Relaxed structures from a DFT study of the reaction O-H* + GaMe3 → O-GaMe2* + CH4 (first ligand exchange) on hydroxylated monoclinic HfO2(001), with 7.6 bridging OH per nm²

They can include metastable forms, forms that only their symmetry keeps from distorting, and reference structures, such as a clean host or a free molecule. Many lattices were held, and may come from another functional. Learned potentials proposed many of the starting structures, and made any amorphous part.

A slab (2 C, 1 Ga, 21 H, 32 Hf and 72 O atoms), relaxed in r2SCAN+rVV10 with the first 36 atoms held:
128
Lattice="10.179 0 0 0 10.3684 0 0 0 27.5" pbc="T T F"
H 3.292 1.962 6
H 8.381 1.962 6.001
H 3.289 7.146 6
H 8.379 7.145 6
O 3.831 1.323 6.473
O 8.92 1.323 6.473
O 3.829 6.508 6.472
O 8.919 6.507 6.472
H 0.565 0.193 6.641
H 5.654 0.192 6.641
H 0.564 5.377 6.64
H 5.653 5.374 6.643
O 4.339 3.886 6.775
O 9.429 3.885 6.775
O 4.34 9.069 6.774
O 9.429 9.069 6.774
O 1.188 0.791 7.1
O 6.277 0.791 7.099
O 1.187 5.975 7.099
O 6.276 5.973 7.1
Hf 2.993 4.966 7.691
Hf 8.083 4.966 7.691
Hf 2.994 10.15 7.691
Hf 8.083 10.15 7.691
Hf 5.069 2.405 7.925
Hf 10.159 2.406 7.924
Hf 5.069 7.59 7.924
Hf 10.158 7.59 7.924
O 1.733 3.438 8.218
O 6.823 3.437 8.218
O 1.733 8.621 8.218
O 6.823 8.621 8.218
O 3.591 1.225 9.029
O 8.681 1.225 9.029
O 3.591 6.409 9.028
O 8.681 6.409 9.028
O 4.034 3.888 9.307
O 9.121 3.887 9.31
O 4.033 9.072 9.306
O 9.125 9.072 9.301
O 0.813 1.647 9.829
O 5.901 1.647 9.829
O 0.81 6.83 9.832
O 5.903 6.829 9.829
Hf 2.464 2.772 10.196
Hf 7.551 2.774 10.199
Hf 2.462 7.956 10.194
Hf 7.555 7.958 10.194
Hf 9.788 0.216 10.647
Hf 4.693 0.219 10.65
Hf 4.698 5.403 10.651
Hf 9.785 5.399 10.654
O 1.298 4.262 10.938
O 6.387 4.263 10.945
O 6.385 9.448 10.931
O 1.301 9.451 10.932
O 3.124 1.329 11.595
O 8.216 1.325 11.596
O 3.128 6.511 11.593
O 8.214 6.511 11.603
O 8.71 9.018 11.844
O 3.622 3.839 11.866
O 8.705 3.834 11.878
O 3.618 9.023 11.863
O 0.352 0.897 12.527
O 5.447 0.911 12.52
O 0.354 6.078 12.525
O 5.452 6.094 12.524
Hf 2.053 4.945 12.807
Hf 7.143 4.949 12.815
Hf 2.052 10.133 12.806
Hf 7.151 10.152 12.788
Hf 4.283 2.403 13.27
Hf 9.371 2.387 13.285
Hf 4.274 7.58 13.261
Hf 9.37 7.581 13.257
O 0.856 3.501 13.611
O 5.951 3.51 13.621
O 0.862 8.675 13.596
O 5.938 8.711 13.606
O 2.702 1.284 14.162
O 7.779 1.282 14.177
O 2.704 6.464 14.156
O 7.787 6.467 14.192
O 3.165 3.948 14.421
O 8.266 3.958 14.445
O 3.161 9.133 14.422
O 8.267 9.145 14.37
O 4.998 6.945 15.243
O 10.078 6.937 15.244
O 4.989 1.765 15.26
O 10.069 1.761 15.263
Hf 1.659 2.76 15.523
Hf 6.765 2.756 15.541
Hf 1.667 7.954 15.524
Hf 6.758 8.005 15.467
Hf 3.724 0.224 15.777
Hf 8.806 0.17 15.808
Hf 3.741 5.404 15.771
Hf 8.839 5.398 15.789
O 0.469 4.412 16.306
O 5.558 4.392 16.326
O 0.493 9.607 16.283
O 5.535 9.594 16.304
O 2.377 1.301 16.711
O 7.487 1.317 16.732
O 2.391 6.483 16.694
H 1.107 10.227 16.735
H 1.092 5.017 16.764
H 6.166 4.984 16.812
O 7.441 6.485 16.756
H 6.177 10.186 16.752
O 7.99 8.982 16.877
O 2.897 3.857 16.97
O 8 3.879 17.006
O 2.904 9.035 16.975
H 3.419 3.21 17.452
H 8.521 3.212 17.463
H 3.441 8.396 17.453
H 0.324 7.007 18.057
Ga 7.984 7.668 18.281
C 9.754 7.056 18.852
H 5.869 8.848 19.121
H 5.67 7.089 19.189
H 9.673 6.063 19.306
C 6.371 7.91 19.372
H 10.157 7.726 19.616
H 6.593 7.917 20.441

A slab (2 C, 1 Ga, 21 H, 32 Hf and 72 O atoms), relaxed in r2SCAN+rVV10 with the first 36 atoms held:
128
Lattice="10.179 0 0 0 10.3684 0 0 0 27.5" pbc="T T F"
H 3.292 1.962 6
H 8.381 1.962 6.001
H 3.289 7.146 6
H 8.379 7.145 6
O 3.831 1.323 6.473
O 8.92 1.323 6.473
O 3.829 6.508 6.472
O 8.919 6.507 6.472
H 0.565 0.193 6.641
H 5.654 0.192 6.641
H 0.564 5.377 6.64
H 5.653 5.374 6.643
O 4.339 3.886 6.775
O 9.429 3.885 6.775
O 4.34 9.069 6.774
O 9.429 9.069 6.774
O 1.188 0.791 7.1
O 6.277 0.791 7.099
O 1.187 5.975 7.099
O 6.276 5.973 7.1
Hf 2.993 4.966 7.691
Hf 8.083 4.966 7.691
Hf 2.994 10.15 7.691
Hf 8.083 10.15 7.691
Hf 5.069 2.405 7.925
Hf 10.159 2.406 7.924
Hf 5.069 7.59 7.924
Hf 10.158 7.59 7.924
O 1.733 3.438 8.218
O 6.823 3.437 8.218
O 1.733 8.621 8.218
O 6.823 8.621 8.218
O 3.591 1.225 9.029
O 8.681 1.225 9.029
O 3.591 6.409 9.028
O 8.681 6.409 9.028
O 4.033 3.887 9.309
O 9.119 3.886 9.317
O 4.032 9.068 9.308
O 9.122 9.071 9.309
O 0.817 1.642 9.822
O 5.906 1.641 9.819
O 0.816 6.824 9.824
O 5.907 6.824 9.821
Hf 2.46 2.775 10.196
Hf 7.547 2.773 10.2
Hf 2.462 7.956 10.198
Hf 7.552 7.956 10.195
Hf 4.698 0.217 10.647
Hf 9.786 0.224 10.649
Hf 4.699 5.405 10.649
Hf 9.787 5.406 10.655
O 6.388 4.261 10.948
O 1.294 9.444 10.94
O 6.383 9.438 10.941
O 1.289 4.253 10.951
O 3.129 1.331 11.594
O 8.221 1.336 11.591
O 3.134 6.513 11.593
O 8.219 6.517 11.598
O 3.614 3.845 11.87
O 8.704 3.852 11.903
O 3.619 9.028 11.872
O 8.708 9.031 11.873
O 0.367 0.925 12.513
O 5.463 0.923 12.496
O 0.373 6.107 12.509
O 5.467 6.109 12.508
Hf 2.055 4.955 12.817
Hf 7.141 4.955 12.822
Hf 2.046 10.128 12.811
Hf 7.144 10.137 12.81
Hf 4.264 2.38 13.249
Hf 9.372 2.396 13.28
Hf 4.29 7.58 13.269
Hf 9.374 7.585 13.263
O 0.834 3.547 13.643
O 5.92 3.528 13.61
O 0.854 8.698 13.615
O 5.934 8.726 13.637
O 2.693 1.274 14.161
O 7.796 1.267 14.153
O 2.729 6.457 14.161
O 7.802 6.458 14.168
O 3.168 3.929 14.443
O 3.167 9.119 14.439
O 8.232 3.929 14.516
O 8.264 9.122 14.452
O 5.019 1.678 15.182
O 10.117 1.734 15.223
O 5.04 6.912 15.231
O 10.126 6.899 15.213
Hf 1.67 2.78 15.532
Hf 6.669 2.817 15.512
Hf 1.687 7.933 15.527
Hf 6.762 7.983 15.536
Hf 3.721 0.213 15.785
Hf 8.813 0.268 15.781
Hf 3.782 5.38 15.796
Hf 8.84 5.445 15.793
O 0.429 9.547 16.313
O 0.405 4.343 16.377
O 5.479 4.28 16.358
O 5.51 9.544 16.371
O 2.428 1.343 16.715
O 7.59 1.497 16.71
O 2.446 6.505 16.707
O 7.634 6.638 16.727
H 1.025 4.854 16.932
H 1.034 10.078 16.864
O 2.839 3.892 17.028
O 2.853 9.064 17.005
O 7.917 9.18 17.034
H 6.102 10.001 16.992
O 7.89 4.067 17.238
H 3.346 3.2 17.466
H 3.367 8.407 17.485
H 8.443 8.505 17.476
H 8.352 3.28 17.566
Ga 6.132 4.453 18.178
H 5.246 6.869 18.163
H 6.013 1.889 18.587
C 5.713 6.22 18.912
C 5.761 2.786 19.158
H 6.619 6.727 19.247
H 4.702 2.748 19.438
H 5.027 6.117 19.757
H 6.333 2.753 20.09

A slab (2 C, 1 Ga, 21 H, 32 Hf and 72 O atoms), relaxed in r2SCAN+rVV10 with the first 36 atoms held:
128
Lattice="10.179 0 0 0 10.3684 0 0 0 27.5" pbc="T T F"
H 3.292 1.962 6
H 8.381 1.962 6.001
H 3.289 7.146 6
H 8.379 7.145 6
O 3.831 1.323 6.473
O 8.92 1.324 6.473
O 3.829 6.508 6.472
O 8.919 6.507 6.472
H 0.565 0.193 6.641
H 5.654 0.192 6.641
H 0.564 5.377 6.64
H 5.653 5.374 6.643
O 4.339 3.886 6.775
O 9.429 3.885 6.775
O 4.34 9.07 6.774
O 9.429 9.07 6.774
O 1.188 0.791 7.1
O 6.277 0.791 7.099
O 1.187 5.975 7.099
O 6.276 5.973 7.1
Hf 2.993 4.966 7.691
Hf 8.083 4.966 7.691
Hf 2.994 10.15 7.691
Hf 8.083 10.15 7.691
Hf 5.069 2.406 7.925
Hf 10.158 2.406 7.924
Hf 5.069 7.59 7.924
Hf 10.158 7.59 7.924
O 1.733 3.438 8.218
O 6.823 3.437 8.218
O 1.733 8.621 8.218
O 6.823 8.621 8.218
O 3.591 1.225 9.029
O 8.681 1.225 9.029
O 3.592 6.409 9.028
O 8.681 6.409 9.028
O 4.034 3.888 9.307
O 9.121 3.887 9.31
O 4.033 9.071 9.305
O 9.125 9.072 9.3
O 0.812 1.648 9.83
O 5.901 1.647 9.83
O 0.809 6.831 9.834
O 5.903 6.828 9.829
Hf 2.464 2.772 10.196
Hf 7.552 2.773 10.199
Hf 2.463 7.955 10.194
Hf 7.555 7.957 10.194
Hf 9.789 0.215 10.647
Hf 4.693 0.219 10.651
Hf 4.698 5.402 10.651
Hf 9.785 5.398 10.655
O 1.299 4.262 10.936
O 6.387 4.261 10.945
O 6.384 9.447 10.932
O 1.301 9.451 10.932
O 3.124 1.327 11.596
O 8.216 1.324 11.596
O 3.128 6.511 11.594
O 8.214 6.51 11.603
O 8.711 9.016 11.843
O 3.622 3.838 11.864
O 8.705 3.833 11.876
O 3.618 9.022 11.863
O 0.351 0.892 12.529
O 5.447 0.909 12.52
O 0.354 6.074 12.528
O 5.451 6.092 12.524
Hf 2.053 4.944 12.807
Hf 7.142 4.947 12.816
Hf 2.051 10.131 12.806
Hf 7.151 10.149 12.788
Hf 4.283 2.401 13.269
Hf 9.37 2.386 13.283
Hf 4.273 7.579 13.262
Hf 9.37 7.58 13.257
O 0.859 3.496 13.607
O 5.95 3.509 13.622
O 0.863 8.672 13.596
O 5.937 8.711 13.608
O 2.703 1.281 14.162
O 7.778 1.28 14.176
O 2.705 6.463 14.157
O 7.786 6.465 14.192
O 3.167 3.947 14.419
O 8.267 3.955 14.442
O 3.161 9.13 14.423
O 8.267 9.142 14.367
O 5 6.942 15.244
O 10.076 6.938 15.245
O 4.989 1.763 15.261
O 10.07 1.763 15.261
Hf 1.661 2.757 15.52
Hf 6.765 2.756 15.541
Hf 1.664 7.952 15.526
Hf 6.759 8.004 15.467
Hf 3.724 0.22 15.778
Hf 8.805 0.172 15.803
Hf 3.744 5.401 15.77
Hf 8.842 5.395 15.787
O 0.476 4.412 16.296
O 5.562 4.392 16.329
O 0.491 9.609 16.28
O 5.532 9.59 16.307
O 2.375 1.297 16.711
O 7.492 1.321 16.732
H 1.106 5.022 16.739
O 2.392 6.477 16.694
H 1.107 10.236 16.721
H 6.169 4.984 16.816
O 7.452 6.487 16.761
H 6.173 10.174 16.763
O 7.984 8.989 16.871
O 2.9 3.851 16.967
O 8.006 3.879 17.005
O 2.899 9.032 16.976
H 3.42 3.205 17.453
H 8.524 3.208 17.46
H 3.427 8.386 17.452
H 0.253 6.656 18.061
Ga 8.023 7.67 18.267
C 9.842 7.189 18.813
H 5.552 8.073 18.767
H 0.225 8.101 19.04
C 6.434 7.889 19.389
H 9.825 6.57 19.714
H 6.247 6.997 19.994
H 6.539 8.738 20.069

A slab (2 C, 1 Ga, 21 H, 32 Hf and 72 O atoms), relaxed in r2SCAN+rVV10 with the first 36 atoms held:
128
Lattice="10.179 0 0 0 10.3684 0 0 0 27.5" pbc="T T F"
H 3.292 1.962 6
H 8.381 1.962 6.001
H 3.289 7.146 6
H 8.379 7.145 6
O 3.831 1.323 6.473
O 8.92 1.323 6.473
O 3.829 6.508 6.472
O 8.919 6.507 6.472
H 0.565 0.193 6.641
H 5.654 0.192 6.641
H 0.564 5.377 6.64
H 5.653 5.374 6.643
O 4.339 3.886 6.775
O 9.429 3.885 6.775
O 4.34 9.069 6.774
O 9.429 9.069 6.774
O 1.188 0.791 7.1
O 6.277 0.791 7.099
O 1.187 5.975 7.099
O 6.276 5.973 7.1
Hf 2.993 4.966 7.691
Hf 8.083 4.966 7.691
Hf 2.994 10.15 7.691
Hf 8.083 10.15 7.691
Hf 5.069 2.405 7.925
Hf 10.159 2.406 7.924
Hf 5.069 7.59 7.924
Hf 10.158 7.59 7.924
O 1.733 3.438 8.218
O 6.823 3.437 8.218
O 1.733 8.621 8.218
O 6.823 8.621 8.218
O 3.591 1.225 9.029
O 8.681 1.225 9.029
O 3.591 6.409 9.028
O 8.681 6.409 9.028
O 4.029 3.886 9.316
O 9.126 3.89 9.304
O 4.035 9.073 9.296
O 9.122 9.07 9.307
O 0.815 1.642 9.831
O 5.901 1.651 9.828
O 0.814 6.828 9.823
O 5.896 6.834 9.839
Hf 2.461 2.773 10.206
Hf 7.554 2.774 10.191
Hf 2.465 7.957 10.188
Hf 7.554 7.954 10.199
Hf 4.699 0.217 10.645
Hf 9.788 5.407 10.649
Hf 9.784 0.214 10.652
Hf 4.694 5.398 10.658
O 1.303 4.272 10.939
O 6.392 4.269 10.927
O 1.284 9.429 10.949
O 6.396 9.456 10.925
O 3.126 1.324 11.604
O 8.214 1.329 11.593
O 3.123 6.515 11.598
O 8.221 6.509 11.596
O 3.619 9.023 11.826
O 3.613 3.836 11.899
O 8.714 3.837 11.854
O 8.712 9.02 11.874
O 0.355 0.906 12.517
O 5.443 0.888 12.522
O 0.373 6.104 12.523
O 5.438 6.07 12.533
Hf 2.052 4.948 12.816
Hf 7.143 4.949 12.798
Hf 2.059 10.143 12.799
Hf 7.143 10.128 12.804
Hf 9.365 2.398 13.248
Hf 4.274 7.6 13.236
Hf 4.284 2.365 13.299
Hf 9.38 7.584 13.29
O 0.871 3.491 13.587
O 5.944 3.498 13.587
O 5.963 8.664 13.578
O 0.835 8.745 13.672
O 2.661 1.266 14.197
O 7.798 1.28 14.157
O 2.719 6.457 14.181
O 7.788 6.467 14.157
O 3.202 9.132 14.345
O 8.259 3.946 14.404
O 8.245 9.131 14.435
O 3.173 3.925 14.505
O 5.002 1.759 15.231
O 4.979 6.967 15.242
O 10.087 1.741 15.252
O 10.079 6.932 15.264
Hf 1.632 2.75 15.526
Hf 6.756 2.746 15.496
Hf 1.698 8.03 15.53
Hf 6.748 7.965 15.524
Hf 3.805 5.413 15.727
Hf 3.684 0.164 15.836
Hf 8.802 0.211 15.792
Hf 8.803 5.411 15.764
O 0.463 4.398 16.266
O 5.586 4.41 16.252
O 5.555 9.609 16.265
O 0.348 9.533 16.4
H 1.08 5.134 16.487
O 7.47 1.305 16.714
H 6.197 5.013 16.734
O 2.304 6.384 16.716
O 7.442 6.481 16.699
H 6.161 10.224 16.73
O 2.521 1.509 16.77
O 2.77 9.087 16.831
H 1.024 9.977 16.944
O 7.993 3.852 16.962
O 7.932 9.041 16.995
O 2.965 4.069 17.23
H 8.503 8.398 17.425
H 8.499 3.199 17.451
H 3.419 3.269 17.533
H 4.995 6.514 18.22
Ga 2.569 5.657 18.501
H 0.093 6.017 18.94
C 4.364 6.198 19.059
H 0.546 4.343 19.279
C 0.861 5.382 19.391
H 4.886 5.392 19.581
H 4.298 7.057 19.731
H 0.914 5.62 20.455
